Relaxed structures from a DFT study of HCOOH adsorbed on TiN(111), with a full layer of O in the places of the next N

They can include metastable forms and reference structures, such as a clean host or a free molecule. Learned potentials proposed many of the starting structures, and made any amorphous part.

A slab (CH2N36O26Ti48), relaxed in r2SCAN+rVV10 with the first 48 atoms held:
113
Lattice="10.3475 0 0 -5.1737 8.9612 0 0 0 26" pbc="T T F"
O 1.725 0 5
O 6.898 0 5
O -0.862 1.494 5
O 4.311 1.494 5
O 1.725 2.987 5
O 6.898 2.987 5
O -0.862 4.481 5
O 4.311 4.481 5
O -3.449 5.974 5
O 1.725 5.974 5
O -0.862 7.468 5
O 4.311 7.468 5
Ti 3.449 0 5.95
Ti 8.623 0 5.95
Ti 0.862 1.494 5.95
Ti 6.036 1.494 5.95
Ti -1.725 2.987 5.95
Ti 3.449 2.987 5.95
Ti 0.862 4.481 5.95
Ti 6.036 4.481 5.95
Ti -1.725 5.974 5.95
Ti 3.449 5.974 5.95
Ti -4.311 7.468 5.95
Ti 0.862 7.468 5.95
N 0 0 7.17
N 5.174 0 7.17
N 2.587 1.494 7.17
N 7.761 1.494 7.17
N 0 2.987 7.17
N 5.174 2.987 7.17
N -2.587 4.481 7.17
N 2.587 4.481 7.17
N 0 5.974 7.17
N 5.174 5.974 7.17
N -2.587 7.468 7.17
N 2.587 7.468 7.17
Ti 1.725 0 8.389
Ti 6.898 0 8.389
Ti -0.862 1.494 8.389
Ti 4.311 1.494 8.389
Ti 1.725 2.987 8.389
Ti 6.898 2.987 8.389
Ti -0.862 4.481 8.389
Ti 4.311 4.481 8.389
Ti -3.449 5.974 8.389
Ti 1.725 5.974 8.389
Ti -0.862 7.468 8.389
Ti 4.311 7.468 8.389
N 8.628 0.002 9.614
N 0.861 1.489 9.616
N 6.037 1.493 9.617
N -1.717 2.975 9.598
N 3.459 3.001 9.598
N 0.866 4.482 9.617
N 6.036 4.488 9.615
N -1.728 5.98 9.615
N 3.457 5.978 9.615
N -4.315 7.475 9.607
N 0.849 7.467 9.599
N -1.731 8.957 9.617
Ti 2.609 1.53 10.771
Ti 7.78 1.496 10.841
Ti -0.009 2.974 10.834
Ti 5.174 3.014 10.835
Ti -2.565 4.446 10.779
Ti 2.618 4.489 10.83
Ti -0.016 5.988 10.836
Ti 2.549 7.47 10.774
Ti -0.017 8.943 10.826
Ti 5.208 6.017 10.879
Ti -2.639 7.465 10.873
Ti -5.154 8.933 10.892
N 1.758 0.05 12.016
N -3.418 5.928 12.012
N -0.853 7.477 12.05
N 4.253 7.468 12.015
N -0.855 1.485 12.059
N 4.311 1.508 12.056
N 1.735 2.991 12.059
N 6.907 2.986 12.066
N -0.862 4.475 12.066
N 4.303 4.48 12.052
N 1.715 5.982 12.06
N 1.718 8.957 12.064
Ti 3.405 0.005 13.212
Ti 0.881 1.458 13.23
Ti 6.014 4.523 13.181
Ti -1.745 6.024 13.183
Ti 3.48 6.018 13.212
Ti 3.485 8.934 13.234
Ti -1.675 2.924 13.283
Ti 6.049 1.506 13.355
Ti 3.443 2.983 13.369
Ti 0.859 4.496 13.362
Ti 0.888 7.488 13.366
O 5.18 0.004 14.218
O 2.595 1.494 14.239
O 7.746 1.493 14.231
O 0.013 3.005 14.229
O 5.169 2.98 14.225
O 2.579 4.472 14.221
O 0.005 5.977 14.222
O 2.588 7.461 14.242
O 5.177 5.973 14.35
O -0.002 0.009 14.395
O -2.591 4.493 14.351
O -2.581 7.468 14.35
Ti -4.302 7.46 14.93
H -2.698 4.679 15.32
O -3.062 5.337 16.828
O -4.194 7.282 16.818
C -3.599 6.271 17.397
H -3.62 6.331 18.495

A slab (CH2N36O26Ti48), relaxed in r2SCAN+rVV10 with the first 48 atoms held:
113
Lattice="10.3475 0 0 -5.1737 8.9612 0 0 0 26" pbc="T T F"
O 1.725 0 5
O 6.898 0 5
O -0.862 1.494 5
O 4.311 1.494 5
O 1.725 2.987 5
O 6.898 2.987 5
O -0.862 4.481 5
O 4.311 4.481 5
O -3.449 5.974 5
O 1.725 5.974 5
O -0.862 7.468 5
O 4.311 7.468 5
Ti 3.449 0 5.95
Ti 8.623 0 5.95
Ti 0.862 1.494 5.95
Ti 6.036 1.494 5.95
Ti -1.725 2.987 5.95
Ti 3.449 2.987 5.95
Ti 0.862 4.481 5.95
Ti 6.036 4.481 5.95
Ti -1.725 5.974 5.95
Ti 3.449 5.974 5.95
Ti -4.311 7.468 5.95
Ti 0.862 7.468 5.95
N 0 0 7.17
N 5.174 0 7.17
N 2.587 1.494 7.17
N 7.761 1.494 7.17
N 0 2.987 7.17
N 5.174 2.987 7.17
N -2.587 4.481 7.17
N 2.587 4.481 7.17
N 0 5.974 7.17
N 5.174 5.974 7.17
N -2.587 7.468 7.17
N 2.587 7.468 7.17
Ti 1.725 0 8.389
Ti 6.898 0 8.389
Ti -0.862 1.494 8.389
Ti 4.311 1.494 8.389
Ti 1.725 2.987 8.389
Ti 6.898 2.987 8.389
Ti -0.862 4.481 8.389
Ti 4.311 4.481 8.389
Ti -3.449 5.974 8.389
Ti 1.725 5.974 8.389
Ti -0.862 7.468 8.389
Ti 4.311 7.468 8.389
N 8.629 0.011 9.592
N 0.862 1.501 9.614
N 6.036 1.495 9.617
N -1.718 2.991 9.614
N 3.447 2.993 9.615
N 0.863 4.483 9.606
N 6.023 4.482 9.595
N -1.718 5.976 9.615
N 3.445 5.97 9.617
N -4.31 7.468 9.617
N 0.861 7.462 9.617
N -1.717 8.951 9.595
Ti -0.013 0.022 10.82
Ti 2.608 1.461 10.787
Ti 7.786 1.493 10.82
Ti 5.168 3.01 10.836
Ti 7.721 4.483 10.787
Ti 5.165 5.956 10.825
Ti -2.564 7.474 10.836
Ti 2.608 7.505 10.784
Ti -0.012 8.945 10.825
Ti 0.028 3.036 10.879
Ti 2.537 4.482 10.878
Ti 0.026 5.932 10.878
N 9.482 1.488 12.049
N 1.744 2.957 12.03
N -0.899 4.483 12.029
N 1.749 6.017 12.025
N 6.91 0.007 12.053
N 4.31 1.484 12.061
N 6.887 2.994 12.054
N 4.32 4.483 12.059
N 6.89 5.968 12.061
N -0.865 7.476 12.059
N 4.311 7.481 12.053
N -3.438 8.955 12.054
Ti 0.896 1.506 13.181
Ti -1.731 3.023 13.181
Ti 3.416 2.99 13.21
Ti -1.706 5.947 13.21
Ti 3.419 5.985 13.207
Ti 0.886 7.447 13.206
Ti 6.038 1.51 13.325
Ti -4.298 7.478 13.325
Ti 3.462 0.017 13.38
Ti 6.044 4.5 13.38
Ti 3.448 8.96 13.374
O 5.173 0.011 14.228
O 2.582 1.49 14.245
O 7.763 1.483 14.232
O 5.186 2.989 14.227
O 7.76 4.474 14.245
O 5.183 5.979 14.228
O -2.591 7.479 14.227
O 2.592 7.476 14.237
O 5.163 8.958 14.232
O -0.041 2.916 14.41
O 2.617 4.491 14.38
O -0.006 6.005 14.38
Ti 0.863 4.482 14.775
H -0.376 2.351 15.842
O 0.708 4.225 16.755
O -0.423 2.281 16.864
C 0.161 3.292 17.381
H 0.166 3.312 18.472

A slab (CH2N36O26Ti48), relaxed in r2SCAN+rVV10 with the first 48 atoms held:
113
Lattice="10.3475 0 0 -5.1737 8.9612 0 0 0 26" pbc="T T F"
O 1.725 0 5
O 6.898 0 5
O -0.862 1.494 5
O 4.311 1.494 5
O 1.725 2.987 5
O 6.898 2.987 5
O -0.862 4.481 5
O 4.311 4.481 5
O -3.449 5.974 5
O 1.725 5.974 5
O -0.862 7.468 5
O 4.311 7.468 5
Ti 3.449 0 5.95
Ti 8.623 0 5.95
Ti 0.862 1.494 5.95
Ti 6.036 1.494 5.95
Ti -1.725 2.987 5.95
Ti 3.449 2.987 5.95
Ti 0.862 4.481 5.95
Ti 6.036 4.481 5.95
Ti -1.725 5.974 5.95
Ti 3.449 5.974 5.95
Ti -4.311 7.468 5.95
Ti 0.862 7.468 5.95
N 0 0 7.17
N 5.174 0 7.17
N 2.587 1.494 7.17
N 7.761 1.494 7.17
N 0 2.987 7.17
N 5.174 2.987 7.17
N -2.587 4.481 7.17
N 2.587 4.481 7.17
N 0 5.974 7.17
N 5.174 5.974 7.17
N -2.587 7.468 7.17
N 2.587 7.468 7.17
Ti 1.725 0 8.389
Ti 6.898 0 8.389
Ti -0.862 1.494 8.389
Ti 4.311 1.494 8.389
Ti 1.725 2.987 8.389
Ti 6.898 2.987 8.389
Ti -0.862 4.481 8.389
Ti 4.311 4.481 8.389
Ti -3.449 5.974 8.389
Ti 1.725 5.974 8.389
Ti -0.862 7.468 8.389
Ti 4.311 7.468 8.389
N 3.448 0.006 9.615
N 8.629 0.004 9.614
N 0.864 1.496 9.606
N 6.023 1.495 9.595
N -1.718 2.989 9.615
N 3.445 2.983 9.617
N 0.861 4.475 9.617
N 6.038 4.481 9.617
N -1.717 5.964 9.595
N 3.455 5.985 9.592
N -4.311 7.475 9.614
N 0.862 7.47 9.617
Ti 5.168 0.023 10.836
Ti 7.722 1.496 10.787
Ti 5.165 2.969 10.825
Ti -2.564 4.487 10.836
Ti 2.608 4.518 10.784
Ti -0.012 5.957 10.825
Ti 5.161 5.996 10.82
Ti -2.566 7.435 10.787
Ti 2.612 7.467 10.82
Ti 0.028 0.049 10.879
Ti 2.537 1.495 10.878
Ti 0.026 2.945 10.878
N 9.449 1.496 12.029
N 1.749 3.03 12.025
N 4.308 7.462 12.049
N -3.429 8.931 12.029
N 6.887 0.007 12.054
N 4.32 1.496 12.059
N 6.89 2.981 12.061
N -0.864 4.489 12.059
N 4.311 4.494 12.053
N -3.438 5.968 12.054
N 1.736 5.981 12.053
N -0.864 7.458 12.061
Ti 3.416 0.003 13.21
Ti 8.617 0.036 13.181
Ti -1.705 2.96 13.21
Ti 3.419 2.998 13.207
Ti 0.886 4.46 13.207
Ti -4.277 7.48 13.181
Ti 6.049 4.491 13.325
Ti 0.864 7.484 13.325
Ti 6.044 1.513 13.38
Ti -1.711 5.991 13.379
Ti 3.449 5.973 13.375
O 5.186 0.002 14.227
O 7.76 1.487 14.245
O 5.183 2.993 14.228
O -2.591 4.492 14.227
O 2.592 4.489 14.237
O 0 5.985 14.228
O 5.163 5.971 14.232
O -2.592 7.464 14.245
O 2.59 7.457 14.232
O 2.617 1.504 14.38
O -0.006 3.018 14.38
O 5.133 8.89 14.409
Ti 0.863 1.495 14.775
H 4.806 8.32 15.84
O 0.713 1.234 16.755
O 4.764 8.246 16.862
C 0.173 0.297 17.381
H 0.182 0.313 18.472

A slab (CH2N36O26Ti48), relaxed in r2SCAN+rVV10 with the first 48 atoms held:
113
Lattice="10.3475 0 0 -5.1737 8.9612 0 0 0 26" pbc="T T F"
O 1.725 0 5
O 6.898 0 5
O -0.862 1.494 5
O 4.311 1.494 5
O 1.725 2.987 5
O 6.898 2.987 5
O -0.862 4.481 5
O 4.311 4.481 5
O -3.449 5.974 5
O 1.725 5.974 5
O -0.862 7.468 5
O 4.311 7.468 5
Ti 3.449 0 5.95
Ti 8.623 0 5.95
Ti 0.862 1.494 5.95
Ti 6.036 1.494 5.95
Ti -1.725 2.987 5.95
Ti 3.449 2.987 5.95
Ti 0.862 4.481 5.95
Ti 6.036 4.481 5.95
Ti -1.725 5.974 5.95
Ti 3.449 5.974 5.95
Ti -4.311 7.468 5.95
Ti 0.862 7.468 5.95
N 0 0 7.17
N 5.174 0 7.17
N 2.587 1.494 7.17
N 7.761 1.494 7.17
N 0 2.987 7.17
N 5.174 2.987 7.17
N -2.587 4.481 7.17
N 2.587 4.481 7.17
N 0 5.974 7.17
N 5.174 5.974 7.17
N -2.587 7.468 7.17
N 2.587 7.468 7.17
Ti 1.725 0 8.389
Ti 6.898 0 8.389
Ti -0.862 1.494 8.389
Ti 4.311 1.494 8.389
Ti 1.725 2.987 8.389
Ti 6.898 2.987 8.389
Ti -0.862 4.481 8.389
Ti 4.311 4.481 8.389
Ti -3.449 5.974 8.389
Ti 1.725 5.974 8.389
Ti -0.862 7.468 8.389
Ti 4.311 7.468 8.389
N 3.448 0.004 9.617
N 0.869 1.508 9.598
N 6.042 1.482 9.599
N 3.448 2.995 9.614
N 8.622 2.987 9.617
N 0.868 4.485 9.615
N 6.035 4.486 9.614
N -1.739 5.975 9.598
N 3.457 5.975 9.607
N 0.869 7.467 9.615
N 6.032 7.464 9.616
N 3.448 8.953 9.617
Ti 0.02 0.037 10.772
Ti 2.578 1.525 10.83
Ti 7.753 1.469 10.826
Ti 0.023 3.001 10.835
Ti 5.194 2.956 10.774
Ti -2.594 4.499 10.841
Ti -0.041 5.976 10.779
Ti -2.594 7.453 10.834
Ti 0.02 8.954 10.836
Ti 2.607 4.532 10.879
Ti 5.139 5.978 10.892
Ti 2.61 7.421 10.873
N 4.341 4.43 12.015
N 1.669 5.978 12.012
N 4.338 7.521 12.016
N 1.723 0.01 12.059
N 6.902 0.012 12.05
N -0.85 1.5 12.056
N 4.323 1.489 12.06
N 1.729 2.979 12.052
N 6.898 2.98 12.064
N -0.868 4.488 12.066
N 6.887 5.976 12.059
N -0.867 7.465 12.067
Ti 3.472 3.035 13.212
Ti 0.91 4.482 13.18
Ti 5.995 4.498 13.234
Ti 0.916 7.475 13.184
Ti 5.996 7.466 13.23
Ti 3.475 8.925 13.213
Ti -1.805 5.985 13.283
Ti 3.464 0.005 13.362
Ti 0.862 1.486 13.369
Ti 6.04 1.526 13.366
Ti -1.721 3.004 13.356
O -0.003 0.007 14.239
O 5.174 0.005 14.222
O 2.584 1.483 14.221
O 7.761 1.501 14.218
O -0.004 2.979 14.225
O 5.167 2.985 14.242
O -2.58 4.467 14.231
O -2.578 7.487 14.229
O 2.585 4.483 14.349
O 0.013 5.976 14.351
O 5.183 5.976 14.395
O 2.584 7.472 14.351
Ti 3.438 5.977 14.93
H 0.228 5.971 15.319
O 0.98 5.961 16.827
O 3.231 5.971 16.818
C 2.058 5.961 17.397
H 2.12 5.953 18.494

A slab (CH2N36O26Ti48), relaxed in rev-vdW-DF2 with the first 48 atoms held:
113
Lattice="10.362 0 0 -5.181 8.9737 0 0 0 26.0364" pbc="T T F"
O 1.727 0 5.007
O 6.908 0 5.007
O -0.863 1.496 5.007
O 4.317 1.496 5.007
O 1.727 2.991 5.007
O 6.908 2.991 5.007
O -0.863 4.487 5.007
O 4.317 4.487 5.007
O -3.454 5.982 5.007
O 1.727 5.982 5.007
O -0.863 7.479 5.007
O 4.317 7.479 5.007
Ti 3.454 0 5.958
Ti 8.635 0 5.958
Ti 0.863 1.496 5.958
Ti 6.045 1.496 5.958
Ti -1.727 2.991 5.958
Ti 3.454 2.991 5.958
Ti 0.863 4.487 5.958
Ti 6.045 4.487 5.958
Ti -1.727 5.982 5.958
Ti 3.454 5.982 5.958
Ti -4.317 7.479 5.958
Ti 0.863 7.479 5.958
N 0 0 7.18
N 5.181 0 7.18
N 2.591 1.496 7.18
N 7.772 1.496 7.18
N 0 2.991 7.18
N 5.181 2.991 7.18
N -2.591 4.487 7.18
N 2.591 4.487 7.18
N 0 5.982 7.18
N 5.181 5.982 7.18
N -2.591 7.479 7.18
N 2.591 7.479 7.18
Ti 1.727 0 8.401
Ti 6.908 0 8.401
Ti -0.863 1.496 8.401
Ti 4.317 1.496 8.401
Ti 1.727 2.991 8.401
Ti 6.908 2.991 8.401
Ti -0.863 4.487 8.401
Ti 4.317 4.487 8.401
Ti -3.454 5.982 8.401
Ti 1.727 5.982 8.401
Ti -0.863 7.479 8.401
Ti 4.317 7.479 8.401
N 3.452 0.007 9.628
N 8.641 0.004 9.626
N 0.865 1.498 9.619
N 6.032 1.497 9.608
N -1.72 2.993 9.627
N 3.45 2.987 9.629
N 0.861 4.481 9.629
N 6.046 4.488 9.63
N -1.72 5.972 9.608
N 3.461 5.994 9.606
N -4.318 7.486 9.626
N 0.864 7.48 9.63
Ti 5.176 0.021 10.849
Ti 7.735 1.498 10.803
Ti 5.174 2.976 10.84
Ti -2.57 4.492 10.849
Ti 2.611 4.523 10.799
Ti -0.01 5.969 10.84
Ti 5.17 6.003 10.835
Ti -2.57 7.448 10.803
Ti 2.613 7.479 10.836
Ti 0.026 0.046 10.89
Ti 2.545 1.498 10.889
Ti 0.024 2.953 10.889
N 9.466 1.497 12.046
N 1.75 3.031 12.041
N -3.436 8.946 12.046
N 6.898 0.007 12.069
N 4.325 1.498 12.074
N 6.901 2.986 12.076
N -0.866 4.495 12.074
N 4.318 4.499 12.068
N -3.443 5.977 12.069
N 1.737 5.989 12.068
N -0.864 7.47 12.076
N 4.315 7.473 12.064
Ti 8.628 0.037 13.2
Ti -1.711 2.962 13.227
Ti 3.423 3.004 13.224
Ti 0.89 4.467 13.224
Ti -4.282 7.491 13.2
Ti -1.76 8.973 13.227
Ti 6.056 4.496 13.346
Ti 0.866 7.493 13.346
Ti 6.05 1.513 13.391
Ti -1.714 5.996 13.39
Ti 3.454 5.983 13.383
O 5.192 0.002 14.254
O 7.772 1.49 14.269
O 5.189 2.996 14.255
O -2.594 4.497 14.254
O 2.595 4.494 14.262
O 0 5.992 14.255
O 5.172 5.98 14.258
O -2.596 7.476 14.269
O 2.593 7.47 14.258
O 2.619 1.506 14.405
O -0.006 3.021 14.405
O 5.141 8.904 14.442
Ti 0.865 1.498 14.826
H 4.811 8.332 15.888
O 0.718 1.243 16.819
O 4.767 8.255 16.921
C 0.174 0.299 17.446
H 0.183 0.312 18.545

A slab (CH2N36O26Ti48), relaxed in vdW-DF2 with the first 48 atoms held:
113
Lattice="10.6041 0 0 -5.3021 9.1834 0 0 0 26.6448" pbc="T T F"
O 1.768 0 5.124
O 7.069 0 5.124
O -0.883 1.531 5.124
O 4.418 1.531 5.124
O 1.768 3.061 5.124
O 7.069 3.061 5.124
O -0.883 4.592 5.124
O 4.418 4.592 5.124
O -3.535 6.122 5.124
O 1.768 6.122 5.124
O -0.883 7.653 5.124
O 4.418 7.653 5.124
Ti 3.534 0 6.098
Ti 8.837 0 6.098
Ti 0.883 1.531 6.098
Ti 6.186 1.531 6.098
Ti -1.768 3.061 6.098
Ti 3.534 3.061 6.098
Ti 0.883 4.592 6.098
Ti 6.186 4.592 6.098
Ti -1.768 6.122 6.098
Ti 3.534 6.122 6.098
Ti -4.418 7.653 6.098
Ti 0.883 7.653 6.098
N 0 0 7.348
N 5.302 0 7.348
N 2.651 1.531 7.348
N 7.953 1.531 7.348
N 0 3.061 7.348
N 5.302 3.061 7.348
N -2.651 4.592 7.348
N 2.651 4.592 7.348
N 0 6.122 7.348
N 5.302 6.122 7.348
N -2.651 7.653 7.348
N 2.651 7.653 7.348
Ti 1.768 0 8.597
Ti 7.069 0 8.597
Ti -0.883 1.531 8.597
Ti 4.418 1.531 8.597
Ti 1.768 3.061 8.597
Ti 7.069 3.061 8.597
Ti -0.883 4.592 8.597
Ti 4.418 4.592 8.597
Ti -3.535 6.122 8.597
Ti 1.768 6.122 8.597
Ti -0.883 7.653 8.597
Ti 4.418 7.653 8.597
N 0.885 1.533 9.837
N 6.172 1.533 9.826
N -1.759 6.112 9.826
N 3.541 6.133 9.824
N 3.534 0.004 9.852
N 8.84 0.003 9.85
N -1.764 3.063 9.852
N 3.532 3.058 9.854
N 0.882 4.589 9.854
N 6.187 4.592 9.858
N -4.418 7.657 9.851
N 0.883 7.654 9.858
Ti 5.3 0.035 11.104
Ti 7.899 1.533 11.057
Ti 5.294 3.032 11.096
Ti -2.621 4.607 11.105
Ti 2.68 4.643 11.059
Ti -0.023 6.101 11.096
Ti 5.277 6.147 11.088
Ti -2.622 7.607 11.058
Ti 2.685 7.644 11.088
Ti 0.038 0.066 11.152
Ti 2.583 1.532 11.152
Ti 0.035 3.004 11.152
N 7.061 0.011 12.348
N 9.667 1.532 12.305
N 1.798 3.116 12.304
N 4.414 4.607 12.35
N -3.522 6.121 12.349
N 1.782 6.126 12.35
N 4.416 7.65 12.343
N -3.508 9.139 12.307
N 4.424 1.532 12.356
N 7.061 3.05 12.357
N -0.886 4.599 12.356
N -0.89 7.64 12.357
Ti 3.494 0.011 13.522
Ti 8.845 0.039 13.494
Ti -1.737 3.031 13.522
Ti 3.491 3.056 13.523
Ti 0.9 4.552 13.522
Ti -4.391 7.68 13.497
Ti 6.193 4.602 13.62
Ti 0.888 7.665 13.62
Ti 6.195 1.547 13.794
Ti -1.758 6.138 13.796
Ti 3.528 6.111 13.783
O 5.322 0.011 14.567
O 7.948 1.525 14.587
O 5.317 3.058 14.57
O -2.652 4.614 14.567
O 2.656 4.602 14.583
O -0.011 6.134 14.571
O 5.281 6.123 14.572
O -2.654 7.645 14.588
O 2.661 7.636 14.571
O 2.645 1.538 14.723
O 0.009 3.06 14.72
O 5.281 9.154 14.748
Ti 0.883 1.53 15.235
H 4.853 8.512 16.341
O 0.688 1.24 17.265
O 4.806 8.468 17.35
C 0.114 0.308 17.885
H 0.097 0.311 18.973

A slab (CH2N36O26Ti48), relaxed in rev-vdW-DF2 with the first 48 atoms held:
113
Lattice="10.362 0 0 -5.181 8.9737 0 0 0 26.0364" pbc="T T F"
O 1.727 0 5.007
O 6.908 0 5.007
O -0.863 1.496 5.007
O 4.317 1.496 5.007
O 1.727 2.991 5.007
O 6.908 2.991 5.007
O -0.863 4.487 5.007
O 4.317 4.487 5.007
O -3.454 5.982 5.007
O 1.727 5.982 5.007
O -0.863 7.479 5.007
O 4.317 7.479 5.007
Ti 3.454 0 5.958
Ti 8.635 0 5.958
Ti 0.863 1.496 5.958
Ti 6.045 1.496 5.958
Ti -1.727 2.991 5.958
Ti 3.454 2.991 5.958
Ti 0.863 4.487 5.958
Ti 6.045 4.487 5.958
Ti -1.727 5.982 5.958
Ti 3.454 5.982 5.958
Ti -4.317 7.479 5.958
Ti 0.863 7.479 5.958
N 0 0 7.18
N 5.181 0 7.18
N 2.591 1.496 7.18
N 7.772 1.496 7.18
N 0 2.991 7.18
N 5.181 2.991 7.18
N -2.591 4.487 7.18
N 2.591 4.487 7.18
N 0 5.982 7.18
N 5.181 5.982 7.18
N -2.591 7.479 7.18
N 2.591 7.479 7.18
Ti 1.727 0 8.401
Ti 6.908 0 8.401
Ti -0.863 1.496 8.401
Ti 4.317 1.496 8.401
Ti 1.727 2.991 8.401
Ti 6.908 2.991 8.401
Ti -0.863 4.487 8.401
Ti 4.317 4.487 8.401
Ti -3.454 5.982 8.401
Ti 1.727 5.982 8.401
Ti -0.863 7.479 8.401
Ti 4.317 7.479 8.401
N 8.641 0.002 9.627
N 0.862 1.491 9.629
N 6.045 1.495 9.629
N -1.719 2.979 9.611
N 3.463 3.005 9.611
N 0.867 4.487 9.63
N 6.045 4.494 9.627
N -1.73 5.988 9.627
N 3.461 5.986 9.627
N -4.32 7.485 9.62
N 0.85 7.478 9.611
N -1.733 8.97 9.629
Ti 2.611 1.531 10.79
Ti -0.009 2.98 10.85
Ti 5.181 3.014 10.848
Ti -2.569 4.453 10.797
Ti 2.619 4.494 10.844
Ti -0.013 5.995 10.85
Ti 2.554 7.481 10.792
Ti -0.014 8.957 10.84
Ti 7.789 1.5 10.855
Ti 5.213 6.023 10.889
Ti -2.639 7.476 10.884
Ti -5.162 8.947 10.902
N 1.756 0.046 12.034
N -3.426 5.941 12.028
N 4.265 7.48 12.033
N -0.856 1.487 12.075
N 4.317 1.509 12.071
N 1.736 2.994 12.075
N 6.916 2.991 12.08
N -0.863 4.482 12.081
N 4.309 4.486 12.066
N 1.718 5.99 12.074
N -0.854 7.487 12.064
N 1.722 8.971 12.079
Ti 3.411 0.008 13.228
Ti 0.883 1.461 13.25
Ti 6.027 4.526 13.196
Ti -1.747 6.026 13.198
Ti 3.481 6.027 13.228
Ti -1.68 2.93 13.303
Ti 3.487 8.946 13.253
Ti 6.057 1.507 13.368
Ti 3.45 2.991 13.386
Ti 0.861 4.501 13.374
Ti 0.884 7.497 13.382
O 5.185 0.003 14.246
O 2.585 4.48 14.248
O 0.002 5.986 14.249
O 2.597 1.496 14.264
O 7.759 1.496 14.258
O 0.01 3.007 14.257
O 5.176 2.987 14.252
O 2.593 7.472 14.267
O -0.004 0.012 14.426
O -2.597 4.503 14.378
O 5.186 5.982 14.369
O -2.586 7.477 14.369
Ti -4.307 7.468 14.963
H -2.703 4.691 15.364
O -3.02 5.271 16.889
O -4.164 7.23 16.852
C -3.566 6.219 17.445
H -3.592 6.29 18.549

A slab (CH2N36O26Ti48), relaxed in vdW-DF2 with the first 48 atoms held:
113
Lattice="10.6041 0 0 -5.3021 9.1834 0 0 0 26.6448" pbc="T T F"
O 1.768 0 5.124
O 7.069 0 5.124
O -0.883 1.531 5.124
O 4.418 1.531 5.124
O 1.768 3.061 5.124
O 7.069 3.061 5.124
O -0.883 4.592 5.124
O 4.418 4.592 5.124
O -3.535 6.122 5.124
O 1.768 6.122 5.124
O -0.883 7.653 5.124
O 4.418 7.653 5.124
Ti 3.534 0 6.098
Ti 8.837 0 6.098
Ti 0.883 1.531 6.098
Ti 6.186 1.531 6.098
Ti -1.768 3.061 6.098
Ti 3.534 3.061 6.098
Ti 0.883 4.592 6.098
Ti 6.186 4.592 6.098
Ti -1.768 6.122 6.098
Ti 3.534 6.122 6.098
Ti -4.418 7.653 6.098
Ti 0.883 7.653 6.098
N 0 0 7.348
N 5.302 0 7.348
N 2.651 1.531 7.348
N 7.953 1.531 7.348
N 0 3.061 7.348
N 5.302 3.061 7.348
N -2.651 4.592 7.348
N 2.651 4.592 7.348
N 0 6.122 7.348
N 5.302 6.122 7.348
N -2.651 7.653 7.348
N 2.651 7.653 7.348
Ti 1.768 0 8.597
Ti 7.069 0 8.597
Ti -0.883 1.531 8.597
Ti 4.418 1.531 8.597
Ti 1.768 3.061 8.597
Ti 7.069 3.061 8.597
Ti -0.883 4.592 8.597
Ti 4.418 4.592 8.597
Ti -3.535 6.122 8.597
Ti 1.768 6.122 8.597
Ti -0.883 7.653 8.597
Ti 4.418 7.653 8.597
N -1.759 3.048 9.833
N 3.544 3.075 9.832
N -4.423 7.662 9.841
N 0.87 7.653 9.833
N 8.839 0.002 9.851
N 0.883 1.528 9.853
N 6.186 1.528 9.857
N 0.888 4.592 9.857
N 6.187 4.597 9.852
N -1.77 6.125 9.853
N 3.54 6.126 9.852
N -1.773 9.18 9.854
Ti 2.679 1.576 11.039
Ti -2.625 4.546 11.046
Ti 2.603 7.653 11.04
Ti 7.972 1.535 11.107
Ti -0.011 3.048 11.102
Ti 5.295 3.087 11.104
Ti 2.692 4.596 11.098
Ti -0.013 6.141 11.106
Ti 5.347 6.179 11.149
Ti -2.719 7.647 11.146
Ti -0.021 9.154 11.094
Ti -5.278 9.147 11.174
N 1.806 0.06 12.298
N 4.414 1.545 12.348
N 4.413 4.593 12.346
N -3.498 6.064 12.296
N -0.879 7.66 12.344
N 4.348 7.653 12.297
N -0.876 1.521 12.355
N 1.782 3.063 12.353
N 7.08 3.062 12.36
N -0.887 4.584 12.362
N 1.759 6.133 12.352
N 1.759 9.174 12.359
Ti 6.159 4.645 13.498
Ti -1.796 6.179 13.502
Ti 3.577 6.171 13.526
Ti -1.822 9.178 13.527
Ti 0.895 1.48 13.555
Ti -1.706 2.979 13.634
Ti 3.586 9.156 13.561
Ti 6.201 1.546 13.673
Ti 0.877 4.607 13.68
Ti 3.518 3.049 13.764
Ti 0.917 7.678 13.758
O 2.662 1.533 14.582
O 7.935 1.532 14.566
O 0.013 3.083 14.565
O 5.286 3.054 14.561
O 2.648 4.578 14.557
O 0.013 6.135 14.557
O 2.649 7.644 14.584
O 0.01 9.181 14.555
O -2.653 4.598 14.696
O 5.318 6.146 14.683
O -2.674 7.654 14.685
O -5.293 9.172 14.744
Ti -4.408 7.641 15.335
H 7.864 4.741 15.671
O 7.444 5.456 17.312
O 6.31 7.432 17.25
C 6.893 6.403 17.866
H 6.835 6.479 18.959
